Relaxed point defects in Ba2Lu2Se5 (Cmc21)

Each is one defect in a periodic cell, named by the atoms that it adds and removes. Nearby atoms may have rearranged, and its site needn't be the most stable one. Unless it was free, the lattice is the bulk crystal's, which may come from another functional.

Lu in place of one Se atom (Ba12Lu13Se29, charge +3), loosely relaxed in r2SCAN:
54
Lattice="-6.5174 -8.8967 0 6.5174 -8.8967 0 0 0 13.9827" pbc="T T T"
Lu -2.156 -12.603 0.256
Lu 2.152 -12.602 0.259
Se -4.379 -6.525 0.364
Se 4.377 -6.524 0.366
Se 0.001 -6.64 0.485
Lu 0.001 -3.987 0.507
Lu -4.524 -9.353 1.022
Lu 4.524 -9.349 1.01
Lu -0.003 -9.399 1.079
Se -0.002 -12.09 2.036
Se -2.176 -3.202 2.065
Se 2.175 -3.2 2.07
Ba -0.003 -15.198 3.181
Ba -2.206 -6.376 3.21
Ba 2.202 -6.375 3.212
Se -4.384 -8.708 3.549
Se 4.38 -8.711 3.539
Se 0 -8.7 3.628
Ba -2.164 -10.805 4.762
Ba 2.162 -10.806 4.764
Ba -0.004 -1.902 4.778
Se 0 -5.025 5.347
Se -2.139 -13.948 5.36
Se 2.136 -13.949 5.359
Se -2.224 -7.939 6.59
Se 2.22 -7.94 6.592
Se -0.003 -16.84 6.661
Lu -2.218 -5.193 7.105
Lu 2.215 -5.194 7.105
Lu -0.001 -14.003 7.184
Se -4.192 -11.205 7.39
Se 4.187 -11.203 7.397
Se -0.004 -11.251 7.524
Lu -0.002 -8.48 8
Lu -4.354 -8.407 8.119
Lu 4.352 -8.404 8.118
Se -0.002 -5.812 8.957
Se -2.209 -14.618 9.092
Se 2.206 -14.615 9.089
Ba -0.001 -2.816 9.369
Ba -2.186 -11.419 10.219
Ba 2.184 -11.423 10.221
Se 0.002 -9.047 10.607
Se -4.589 -9.154 10.743
Se 4.583 -9.148 10.747
Ba 0.002 -15.519 11.666
Ba -2.156 -6.929 11.829
Ba 2.154 -6.923 11.826
Lu -0.001 -1.538 12.231
Se -0.002 -12.541 12.391
Se -1.884 -3.629 12.399
Se 1.885 -3.626 12.397
Se -2.255 -9.835 13.651
Se 2.25 -9.837 13.651

Lu in place of one Se atom (Ba12Lu13Se29, charge +5), loosely relaxed in r2SCAN:
54
Lattice="-6.5174 -8.8967 0 6.5174 -8.8967 0 0 0 13.9827" pbc="T T T"
Lu 2.161 -6.187 0.2
Lu -0.37 -3.785 0.317
Lu 2.19 -12.924 0.379
Lu -1.982 -12.534 0.511
Se -4.442 -6.69 0.58
Se -0.371 -6.691 0.771
Se -1.804 -15.282 0.921
Lu -4.484 -9.479 1.111
Lu 4.364 -9.421 1.296
Se 2.075 -3.606 1.937
Se 0.164 -11.504 2.011
Se -2.335 -3.209 2.185
Ba -2.321 -6.416 3.371
Ba 0.057 -15.386 3.505
Se -4.307 -8.954 3.663
Ba 2.186 -6.47 3.706
Se 4.297 -8.797 3.847
Ba -0.019 -2.012 4.934
Ba -2.221 -10.91 5.022
Ba 2.154 -10.871 4.972
Se -2.196 -13.974 5.446
Se 2.143 -13.921 5.41
Se -0.068 -5.121 5.391
Se 0.092 -16.812 6.541
Se -2.209 -7.973 6.53
Se 1.996 -7.971 6.777
Lu -2.239 -5.17 7.216
Lu 2.096 -5.108 7.226
Lu 0.019 -14.072 7.269
Se 4.325 -11.305 7.434
Se -4.396 -11.282 7.538
Se -0.062 -11.265 7.564
Lu 4.408 -8.542 7.857
Lu -4.361 -8.476 8.093
Lu -0.212 -8.549 8.155
Se -2.14 -14.631 8.966
Se -0.163 -5.782 9.036
Se 2.156 -14.663 9.083
Ba 2.204 -11.528 10.088
Ba -2.304 -11.585 10.247
Ba -0.047 -2.667 10.212
Se 4.434 -9.167 10.42
Se -4.449 -9.152 10.646
Ba 2.179 -7.042 10.712
Se -0.127 -9.207 10.823
Ba -0.09 -15.905 11.781
Ba -2.345 -6.978 11.766
Se 2.096 -4.301 12.384
Se -2.378 -3.859 12.435
Se 0.108 -12.529 12.535
Se -2.55 -10.05 13.426
Se 2.531 -8.846 13.462
Lu 0.069 -9.839 13.611
Se -0.13 -1.096 13.637

Lu in place of one Se atom (Ba12Lu13Se29, charge -1), relaxed in r2SCAN:
54
Lattice="-6.5174 -8.8967 0 6.5174 -8.8967 0 0 0 13.9827" pbc="T T T"
Lu -2.524 -12.788 0.173
Lu 2.534 -12.794 0.17
Lu 0.006 -3.747 0.157
Se -4.31 -6.628 0.443
Se 4.323 -6.625 0.416
Se 0.014 -6.6 0.514
Lu 4.311 -9.406 1.034
Lu -4.301 -9.418 1.072
Lu 0.013 -9.335 1.165
Se 0.01 -12.236 1.417
Se -2.07 -3.213 2.07
Se 2.07 -3.213 2.079
Ba 0.008 -15.182 3.073
Ba -2.156 -6.384 3.196
Ba 2.166 -6.384 3.199
Se -4.384 -8.692 3.622
Se 4.397 -8.692 3.584
Se 0.003 -8.811 3.713
Ba -2.235 -10.766 4.847
Ba 2.25 -10.779 4.823
Ba -0.001 -1.897 4.77
Se -2.166 -13.895 5.265
Se 2.176 -13.908 5.277
Se -0.007 -5.035 5.306
Se -0.024 -16.809 6.607
Se -2.173 -7.928 6.603
Se 2.185 -7.914 6.553
Lu -0.001 -14.018 7.126
Lu 2.179 -5.153 7.126
Lu -2.161 -5.146 7.142
Se -4.394 -11.246 7.413
Se 0.004 -11.24 7.381
Se 4.388 -11.25 7.423
Lu 0.023 -8.479 8.024
Lu -4.358 -8.397 8.072
Lu 4.326 -8.418 8.091
Se -2.197 -14.615 8.947
Se 2.175 -14.607 8.945
Se 0.007 -5.786 8.996
Ba -2.339 -11.538 10.043
Ba 2.333 -11.538 10.073
Ba 0.005 -2.556 10.155
Se -0.001 -9.295 10.592
Se -4.387 -9.049 10.629
Se 4.424 -9.046 10.649
Ba 0.017 -15.567 11.73
Ba 2.152 -7.115 11.812
Ba -2.138 -7.129 11.857
Se -2.014 -3.978 12.238
Se 2.03 -3.974 12.239
Lu -0.001 -11.343 12.496
Se 2.168 -10.002 13.544
Se -2.162 -10.001 13.578
Se 0.016 -0.971 13.579

Lu in place of one Se atom (Ba12Lu13Se29, charge -3), relaxed in r2SCAN:
54
Lattice="-6.5174 -8.8967 0 6.5174 -8.8967 0 0 0 13.9827" pbc="T T T"
Lu -2.086 -12.612 0.049
Lu 2.118 -12.558 0.199
Lu 0.327 -3.42 0.246
Se 4.324 -6.549 0.426
Se -4.282 -6.428 0.454
Lu -1.453 -6.09 0.459
Lu 4.336 -9.402 1.01
Lu -0.25 -9.309 1.089
Lu -3.894 -9.131 1.128
Se -2.086 -3.3 1.946
Se -0.03 -12.081 2.016
Se -4.067 -11.967 2.019
Ba -0.043 -15.217 3.141
Ba 2.144 -6.233 3.088
Se 4.31 -8.728 3.548
Ba -2.224 -6.436 3.574
Se -4.466 -8.71 3.714
Se 0.116 -8.686 3.668
Ba -2.159 -10.785 4.706
Ba 2.18 -10.826 4.74
Ba -0.055 -1.928 4.746
Se -2.19 -13.906 5.291
Se 2.083 -13.921 5.354
Se 0.038 -5.02 5.353
Se -0.113 -16.839 6.582
Se -2.192 -7.924 6.611
Se 2.255 -7.937 6.555
Lu -0.061 -14.063 7.148
Lu 2.183 -5.176 7.138
Lu -2.185 -5.149 7.158
Se -4.363 -11.265 7.387
Se -0.009 -11.267 7.371
Se 4.338 -11.253 7.461
Lu 0.057 -8.516 7.939
Lu -4.424 -8.516 7.96
Lu 4.317 -8.464 8.16
Se -2.189 -14.638 9.036
Se 2.128 -14.649 8.97
Se 0.016 -5.765 8.97
Ba -2.151 -11.51 10.139
Ba 2.229 -11.592 10.217
Ba -0.001 -2.727 10.153
Se -4.478 -9.186 10.497
Se 0.106 -9.182 10.458
Se 4.368 -9.195 10.701
Ba -2.217 -7.073 11.158
Ba -0.018 -15.911 11.757
Ba 2.087 -7.05 11.851
Se 0.044 -12.827 12.239
Se 2.212 -3.924 12.287
Se -2.048 -4.092 12.434
Se -2.129 -9.936 13.221
Se 2.074 -9.839 13.625
Se 0.211 -0.729 13.809

Lu in place of one Se atom (Ba12Lu13Se29, charge +2, atomic moments summing to 0.5 μB), loosely relaxed in r2SCAN:
54
Lattice="-6.5174 -8.8967 0 6.5174 -8.8967 0 0 0 13.9827" pbc="T T T"
Lu -2.178 -12.601 0.257
Lu 2.177 -12.6 0.255
Se -4.355 -6.499 0.388
Se 4.354 -6.495 0.392
Se 0.002 -6.628 0.474
Lu 0 -3.915 0.523
Lu -4.61 -9.413 0.98
Lu 0 -9.394 1.048
Lu 4.609 -9.405 0.978
Se -0.001 -12.078 2.034
Se -2.208 -3.223 2.108
Se 2.208 -3.224 2.111
Ba -0.002 -15.191 3.154
Ba -2.217 -6.398 3.181
Ba 2.214 -6.398 3.183
Se -4.409 -8.716 3.511
Se 4.407 -8.716 3.512
Se -0.001 -8.707 3.607
Ba -2.182 -10.803 4.733
Ba 2.18 -10.802 4.733
Ba -0.002 -1.908 4.783
Se 2.134 -13.943 5.349
Se -0.001 -5.043 5.326
Se -2.135 -13.943 5.35
Se -2.226 -7.943 6.586
Se 2.221 -7.944 6.587
Se -0.003 -16.834 6.651
Lu -2.218 -5.186 7.093
Lu 2.215 -5.186 7.093
Lu -0.001 -14.003 7.185
Se -4.223 -11.211 7.397
Se 4.216 -11.21 7.398
Se -0.003 -11.252 7.512
Lu -0.002 -8.487 7.994
Lu -4.36 -8.399 8.118
Lu 4.356 -8.398 8.12
Se -0.002 -5.812 8.93
Se -2.21 -14.611 9.077
Se 2.207 -14.611 9.076
Ba -0.002 -2.82 9.454
Ba -2.185 -11.418 10.228
Ba 2.182 -11.42 10.228
Se 0 -9.032 10.605
Se -4.574 -9.147 10.723
Se 4.566 -9.145 10.726
Ba -0.002 -15.578 11.804
Ba -2.164 -6.919 11.855
Ba 2.162 -6.916 11.851
Lu -0.002 -1.484 12.3
Se -0.002 -12.546 12.392
Se -1.918 -3.63 12.405
Se 1.915 -3.629 12.404
Se -2.276 -9.825 13.656
Se 2.277 -9.826 13.656

Lu in place of one Se atom (Ba12Lu13Se29, charge +4, atomic moments summing to 0.5 μB), loosely relaxed in r2SCAN:
54
Lattice="-6.5174 -8.8967 0 6.5174 -8.8967 0 0 0 13.9827" pbc="T T T"
Lu 2.14 -6.154 0.199
Lu -0.35 -3.764 0.335
Lu 2.18 -12.896 0.383
Lu -2.006 -12.52 0.492
Se -4.44 -6.707 0.586
Se -0.357 -6.602 0.86
Se 4.666 -6.376 0.948
Lu -4.456 -9.488 1.104
Lu 4.257 -9.466 1.248
Se 2.069 -3.527 1.968
Se 0.101 -11.661 2.108
Se -2.332 -3.224 2.195
Ba -2.337 -6.401 3.367
Ba 0.048 -15.351 3.465
Se -4.312 -8.928 3.659
Ba 2.184 -6.437 3.679
Se 4.274 -8.793 3.803
Ba 2.14 -10.877 4.939
Ba -0.022 -2.001 4.895
Ba -2.219 -10.921 4.958
Se -2.204 -13.973 5.444
Se 2.137 -13.92 5.41
Se -0.072 -5.108 5.386
Se 0.083 -16.811 6.532
Se -2.206 -7.983 6.533
Se 1.987 -7.969 6.742
Lu -2.244 -5.17 7.21
Lu 2.093 -5.1 7.22
Lu 0.017 -14.068 7.263
Se 4.321 -11.302 7.416
Se -4.396 -11.276 7.528
Se -0.066 -11.269 7.543
Lu 4.391 -8.538 7.843
Lu -4.364 -8.477 8.091
Lu -0.2 -8.562 8.155
Se -2.147 -14.618 8.953
Se -0.166 -5.775 9.021
Se 2.156 -14.667 9.077
Ba 2.207 -11.551 10.1
Ba -0.047 -2.662 10.219
Ba -2.295 -11.58 10.271
Se 4.425 -9.166 10.4
Se -4.429 -9.149 10.652
Ba 2.17 -7.016 10.686
Se -0.088 -9.239 10.81
Ba -0.104 -15.939 11.858
Ba -2.298 -7.024 11.868
Se 2.09 -4.248 12.398
Se -2.349 -3.866 12.436
Se 0.056 -12.647 12.514
Se 2.525 -8.711 13.376
Se -2.419 -9.993 13.504
Lu 0.25 -10.056 13.641
Se -0.146 -1.071 13.665

Lu in place of one Ba atom (Ba11Lu13Se30, charge +1), loosely relaxed in r2SCAN:
54
Lattice="-6.5174 -8.8967 0 6.5174 -8.8967 0 0 0 13.9827" pbc="T T T"
Lu -0.001 -3.896 0.128
Lu -2.18 -12.777 0.156
Lu 2.178 -12.777 0.156
Se 0 -6.663 0.458
Se -4.355 -6.714 0.553
Se 4.356 -6.714 0.553
Lu 0.001 -9.485 1.017
Lu -4.404 -9.557 1.124
Lu 4.402 -9.558 1.125
Se -2.212 -3.352 1.923
Se 2.211 -3.351 1.922
Se -0.002 -12.164 1.972
Ba 0 -15.277 3.192
Ba -2.205 -6.384 3.174
Ba 2.199 -6.381 3.176
Se -0.003 -8.73 3.559
Se -4.612 -8.994 3.743
Se 4.608 -8.991 3.745
Ba -2.178 -10.804 4.751
Ba 2.172 -10.804 4.751
Se -0.004 -4.466 5.129
Se -2.161 -13.903 5.263
Se 2.16 -13.902 5.262
Lu -0.004 -1.597 5.367
Se -2.115 -7.76 6.455
Se 2.107 -7.76 6.457
Se -0.002 -16.751 6.619
Lu -0.002 -13.898 7.118
Lu -2.148 -4.981 7.057
Lu 2.141 -4.981 7.054
Se -4.44 -11.037 7.292
Se 4.432 -11.036 7.292
Se -0.004 -11.142 7.421
Lu -0.004 -8.322 7.995
Lu -4.267 -8.243 8.004
Lu 4.264 -8.241 8.004
Se -0.002 -5.593 8.833
Se -2.218 -14.476 8.906
Se 2.212 -14.477 8.906
Ba -2.165 -11.445 10.196
Ba 2.164 -11.445 10.195
Ba 0 -2.547 10.167
Se -4.338 -9.052 10.517
Se 4.337 -9.051 10.516
Se 0 -9.031 10.557
Ba 0.003 -15.985 11.886
Ba -2.192 -7.069 11.881
Ba 2.192 -7.069 11.881
Se -0.002 -12.848 12.282
Se -2.18 -3.946 12.253
Se 2.175 -3.947 12.252
Se -0.001 -1.103 13.54
Se -2.22 -9.976 13.594
Se 2.221 -9.976 13.592
